Relaxed structures: R-3m RbTmO2(0001) on Pm-3m BaSnO3(110)

10 cells of RbTmO2(0001) on 4 of BaSnO3(110), with [1-100] along [1-10]; the film is strained by −1.1% and −3.1% in the plane and +1.1% along its normal. The learned potential PET-MAD placed the film on the substrate, for up to three pairs of terminations. DFT then relaxed up to 6 Å on each side of the interface, with the rest of the substrate held and the rest of the film rigid, and the same atoms of each slab alone.

The interface (28 Ba, 144 O, 30 Rb, 28 Sn and 30 Tm atoms), relaxed in r2SCAN+rVV10:
260
Lattice="0 5.8312 0 -16.4931 0 0 0 0 56" pbc="T T F"
O -14.431 4.471 7.146
O -10.307 4.471 7.146
O -6.184 4.471 7.146
O -2.061 4.471 7.146
Ba -12.369 5.684 8.154
Ba -8.245 5.684 8.154
Ba -4.122 5.684 8.154
Ba 0.001 5.684 8.154
O -12.369 2.621 8.298
O -8.245 2.621 8.298
O -4.122 2.621 8.298
O 0.001 2.621 8.298
Sn -14.43 2.974 8.395
Sn -10.307 2.974 8.395
Sn -6.183 2.974 8.395
Sn -2.06 2.974 8.395
O -14.431 1.304 9.593
O -10.308 1.304 9.593
O -6.185 1.304 9.593
O -2.061 1.304 9.593
O -14.435 4.23 9.966
O -10.312 4.23 9.966
O -6.188 4.23 9.966
O -2.065 4.23 9.966
O -12.37 0.017 11.225
O -8.247 0.017 11.225
O -4.124 0.017 11.225
O -0.001 0.017 11.225
Sn -14.432 5.826 11.229
Sn -10.309 5.826 11.229
Sn -6.185 5.826 11.229
Sn -2.062 5.826 11.229
Ba -12.372 2.889 11.276
Ba -8.249 2.889 11.276
Ba -4.126 2.889 11.276
Ba -0.003 2.889 11.276
O -14.431 1.458 12.698
O -10.308 1.458 12.698
O -6.185 1.458 12.698
O -2.062 1.458 12.698
O -14.431 4.373 12.698
O -10.308 4.373 12.698
O -6.185 4.373 12.698
O -2.062 4.373 12.698
Ba -12.37 0 14.156
Ba -8.246 0 14.156
Ba -4.123 0 14.156
Ba 0 0 14.156
Sn -14.431 2.916 14.156
O -12.37 2.916 14.156
Sn -10.308 2.916 14.156
O -8.246 2.916 14.156
Sn -6.185 2.916 14.156
O -4.123 2.916 14.156
Sn -2.062 2.916 14.156
O 0 2.916 14.156
O -14.431 1.458 15.613
O -10.308 1.458 15.613
O -6.185 1.458 15.613
O -2.062 1.458 15.613
O -14.431 4.373 15.613
O -10.308 4.373 15.613
O -6.185 4.373 15.613
O -2.062 4.373 15.613
Sn -14.431 0 17.071
O -12.37 0 17.071
Sn -10.308 0 17.071
O -8.246 0 17.071
Sn -6.185 0 17.071
O -4.123 0 17.071
Sn -2.062 0 17.071
O 0 0 17.071
Ba -12.37 2.916 17.071
Ba -8.246 2.916 17.071
Ba -4.123 2.916 17.071
Ba 0 2.916 17.071
O -14.431 1.458 18.529
O -10.308 1.458 18.529
O -6.185 1.458 18.529
O -2.062 1.458 18.529
O -14.431 4.373 18.529
O -10.308 4.373 18.529
O -6.185 4.373 18.529
O -2.062 4.373 18.529
Ba -12.37 0 19.987
Ba -8.246 0 19.987
Ba -4.123 0 19.987
Ba 0 0 19.987
Sn -14.431 2.916 19.987
O -12.37 2.916 19.987
Sn -10.308 2.916 19.987
O -8.246 2.916 19.987
Sn -6.185 2.916 19.987
O -4.123 2.916 19.987
Sn -2.062 2.916 19.987
O 0 2.916 19.987
O -14.431 1.458 21.445
O -10.308 1.458 21.445
O -6.185 1.458 21.445
O -2.062 1.458 21.445
O -14.431 4.373 21.445
O -10.308 4.373 21.445
O -6.185 4.373 21.445
O -2.062 4.373 21.445
O -12.369 0 22.944
O -8.248 0 22.944
O -4.124 0.003 22.947
O 0.001 0.003 22.947
Ba -12.369 2.882 22.871
Ba -8.247 2.882 22.871
Ba -4.124 2.883 22.87
Ba 0.001 2.883 22.869
Sn -14.431 5.822 22.911
Sn -10.308 5.822 22.91
Sn -6.185 5.822 22.91
Sn -2.062 5.821 22.912
O -14.428 4.25 24.234
O -2.062 4.236 24.217
O -6.188 4.252 24.237
O -10.308 4.264 24.255
O -14.428 1.342 24.515
O -10.308 1.349 24.507
O -6.188 1.343 24.514
O -2.062 1.337 24.522
Sn -14.424 2.976 25.796
Sn -10.308 2.97 25.802
Sn -6.193 2.975 25.797
Sn -2.062 2.981 25.791
O -12.364 2.612 25.95
O -8.252 2.61 25.947
Ba -16.485 5.723 25.902
Ba -12.361 5.715 25.894
Ba -8.254 5.715 25.893
Ba -4.132 5.722 25.901
O -16.488 2.631 25.965
O -4.129 2.63 25.965
O -2.064 4.515 27.025
O -10.305 4.439 27.11
O -14.391 4.481 27.063
O -6.227 4.474 27.07
Rb -11.943 3.575 29.512
Rb -8.599 3.583 29.504
Rb -15.248 3.5 29.602
Rb -5.289 3.507 29.595
Rb -2.021 3.489 29.644
O -13.577 2.459 31.513
O -10.271 2.467 31.484
O -6.963 2.461 31.508
O -3.667 2.45 31.552
O -0.379 2.449 31.554
O -15.226 5.266 31.607
O -11.925 5.272 31.579
O -8.616 5.272 31.578
O -5.314 5.266 31.604
O -2.023 5.264 31.623
Tm -15.215 1.404 32.594
Tm -11.917 1.413 32.557
Tm -8.623 1.414 32.555
Tm -5.325 1.405 32.59
Tm -2.024 1.401 32.612
Tm -13.564 4.34 32.708
Tm -10.27 4.343 32.687
Tm -6.975 4.341 32.705
Tm -3.675 4.337 32.735
Tm -0.372 4.336 32.737
O -13.558 0.471 33.796
O -10.269 0.475 33.778
O -6.982 0.472 33.793
O -3.68 0.466 33.82
O -0.368 0.466 33.822
O -11.912 3.333 33.833
O -8.627 3.333 33.831
O -15.208 3.331 33.855
O -5.333 3.331 33.853
O -2.024 3.33 33.869
Rb -13.569 2.369 35.915
Rb -10.27 2.369 35.915
Rb -6.971 2.369 35.915
Rb -3.673 2.369 35.915
Rb -0.374 2.369 35.915
Rb -15.218 5.285 35.915
Rb -11.919 5.285 35.915
Rb -8.621 5.285 35.915
Rb -5.322 5.285 35.915
Rb -2.023 5.285 35.915
O -15.218 1.404 38.03
O -11.919 1.404 38.03
O -8.621 1.404 38.03
O -5.322 1.404 38.03
O -2.023 1.404 38.03
O -13.569 4.32 38.03
O -10.27 4.32 38.03
O -6.971 4.32 38.03
O -3.673 4.32 38.03
O -0.374 4.32 38.03
Tm -13.569 0.425 39.182
Tm -10.27 0.425 39.182
Tm -6.971 0.425 39.182
Tm -3.673 0.425 39.182
Tm -0.374 0.425 39.182
Tm -15.218 3.341 39.182
Tm -11.919 3.341 39.182
Tm -8.621 3.341 39.182
Tm -5.322 3.341 39.182
Tm -2.023 3.341 39.182
O -13.569 2.362 40.335
O -10.27 2.362 40.335
O -6.971 2.362 40.335
O -3.673 2.362 40.335
O -0.374 2.362 40.335
O -15.218 5.277 40.335
O -11.919 5.277 40.335
O -8.621 5.277 40.335
O -5.322 5.277 40.335
O -2.023 5.277 40.335
Rb -15.218 1.397 42.45
Rb -11.919 1.397 42.45
Rb -8.621 1.397 42.45
Rb -5.322 1.397 42.45
Rb -2.023 1.397 42.45
Rb -13.569 4.313 42.45
Rb -10.27 4.313 42.45
Rb -6.971 4.313 42.45
Rb -3.673 4.313 42.45
Rb -0.374 4.313 42.45
O -15.223 3.361 44.508
O -11.925 3.361 44.508
O -8.626 3.361 44.508
O -5.327 3.361 44.508
O -2.029 3.361 44.508
O -13.573 0.377 44.556
O -10.274 0.377 44.556
O -6.976 0.377 44.556
O -3.677 0.377 44.556
O -0.379 0.377 44.556
Tm -13.572 2.341 45.673
Tm -10.274 2.341 45.673
Tm -6.975 2.341 45.673
Tm -3.676 2.341 45.673
Tm -0.378 2.341 45.673
Tm -15.222 5.277 45.823
Tm -11.923 5.277 45.823
Tm -8.624 5.277 45.823
Tm -5.326 5.277 45.823
Tm -2.027 5.277 45.823
O -15.222 1.418 46.861
O -11.924 1.418 46.861
O -8.625 1.418 46.861
O -5.326 1.418 46.861
O -2.028 1.418 46.861
O -13.572 4.217 46.952
O -10.273 4.217 46.952
O -6.975 4.217 46.952
O -3.676 4.217 46.952
O -0.377 4.217 46.952
Rb -15.218 3.171 48.814
Rb -11.919 3.171 48.814
Rb -8.621 3.171 48.814
Rb -5.322 3.171 48.814
Rb -2.024 3.171 48.814

The strained slab of R-3m RbTmO2(0001) alone (60 O, 30 Rb and 30 Tm atoms), relaxed in r2SCAN+rVV10:
120
Lattice="0 5.8312 0 -16.4931 0 0 0 0 33.6" pbc="T T F"
Rb -15.218 3.484 7.309
Rb -11.919 3.49 7.309
Rb -8.619 3.491 7.309
Rb -5.32 3.485 7.309
Rb -2.023 3.491 7.309
O -13.569 2.444 9.097
O -10.27 2.444 9.097
O -6.972 2.444 9.097
O -3.673 2.443 9.097
O -0.375 2.443 9.097
O -15.219 5.241 9.192
O -11.92 5.241 9.193
O -8.621 5.241 9.193
O -5.322 5.241 9.192
O -2.024 5.241 9.193
Tm -15.218 1.379 10.204
Tm -11.92 1.379 10.204
Tm -8.621 1.38 10.204
Tm -5.323 1.379 10.204
Tm -2.024 1.38 10.204
Tm -13.569 4.324 10.35
Tm -10.27 4.324 10.351
Tm -6.972 4.324 10.35
Tm -3.673 4.324 10.351
Tm -0.374 4.324 10.351
O -13.569 0.454 11.399
O -10.27 0.454 11.399
O -6.972 0.454 11.399
O -3.673 0.454 11.399
O -0.374 0.454 11.399
O -15.218 3.303 11.447
O -11.92 3.303 11.448
O -8.621 3.303 11.448
O -5.322 3.303 11.447
O -2.024 3.303 11.448
Rb -13.567 2.347 13.536
Rb -10.269 2.347 13.536
Rb -6.97 2.347 13.536
Rb -3.671 2.347 13.536
Rb -0.373 2.347 13.536
Rb -15.217 5.263 13.536
Rb -11.918 5.263 13.536
Rb -8.619 5.263 13.536
Rb -5.321 5.263 13.536
Rb -2.022 5.263 13.536
O -15.216 1.382 15.651
O -11.918 1.382 15.651
O -8.619 1.382 15.651
O -5.321 1.382 15.651
O -2.022 1.382 15.651
O -13.567 4.298 15.651
O -10.269 4.298 15.651
O -6.97 4.298 15.651
O -3.671 4.298 15.651
O -0.373 4.298 15.651
Tm -13.567 0.403 16.803
Tm -10.269 0.403 16.803
Tm -6.97 0.403 16.803
Tm -3.671 0.403 16.803
Tm -0.373 0.403 16.803
Tm -15.217 3.319 16.803
Tm -11.918 3.319 16.803
Tm -8.619 3.319 16.803
Tm -5.321 3.319 16.803
Tm -2.022 3.319 16.803
O -13.567 2.339 17.956
O -10.269 2.339 17.956
O -6.97 2.339 17.956
O -3.671 2.339 17.956
O -0.373 2.339 17.956
O -15.217 5.255 17.956
O -11.918 5.255 17.956
O -8.62 5.255 17.956
O -5.321 5.255 17.956
O -2.022 5.255 17.956
Rb -15.217 1.375 20.07
Rb -11.918 1.375 20.07
Rb -8.619 1.375 20.07
Rb -5.321 1.375 20.07
Rb -2.022 1.375 20.07
Rb -13.567 4.291 20.07
Rb -10.269 4.291 20.07
Rb -6.97 4.291 20.07
Rb -3.671 4.291 20.07
Rb -0.373 4.291 20.07
O -15.222 3.339 22.129
O -11.924 3.339 22.129
O -8.625 3.339 22.129
O -5.326 3.339 22.129
O -2.028 3.339 22.129
O -13.572 0.354 22.177
O -10.273 0.354 22.177
O -6.975 0.354 22.177
O -3.676 0.354 22.177
O -0.377 0.354 22.177
Tm -13.571 2.318 23.294
Tm -10.272 2.318 23.294
Tm -6.974 2.318 23.294
Tm -3.675 2.318 23.294
Tm -0.377 2.318 23.294
Tm -15.22 5.255 23.444
Tm -11.922 5.255 23.444
Tm -8.623 5.255 23.444
Tm -5.324 5.255 23.444
Tm -2.026 5.255 23.444
O -15.221 1.396 24.482
O -11.922 1.396 24.482
O -8.624 1.396 24.482
O -5.325 1.396 24.482
O -2.027 1.396 24.482
O -13.571 4.195 24.573
O -10.272 4.195 24.573
O -6.973 4.195 24.573
O -3.675 4.195 24.573
O -0.376 4.195 24.573
Rb -15.217 3.148 26.436
Rb -11.918 3.148 26.436
Rb -8.62 3.148 26.436
Rb -5.321 3.148 26.436
Rb -2.022 3.148 26.436
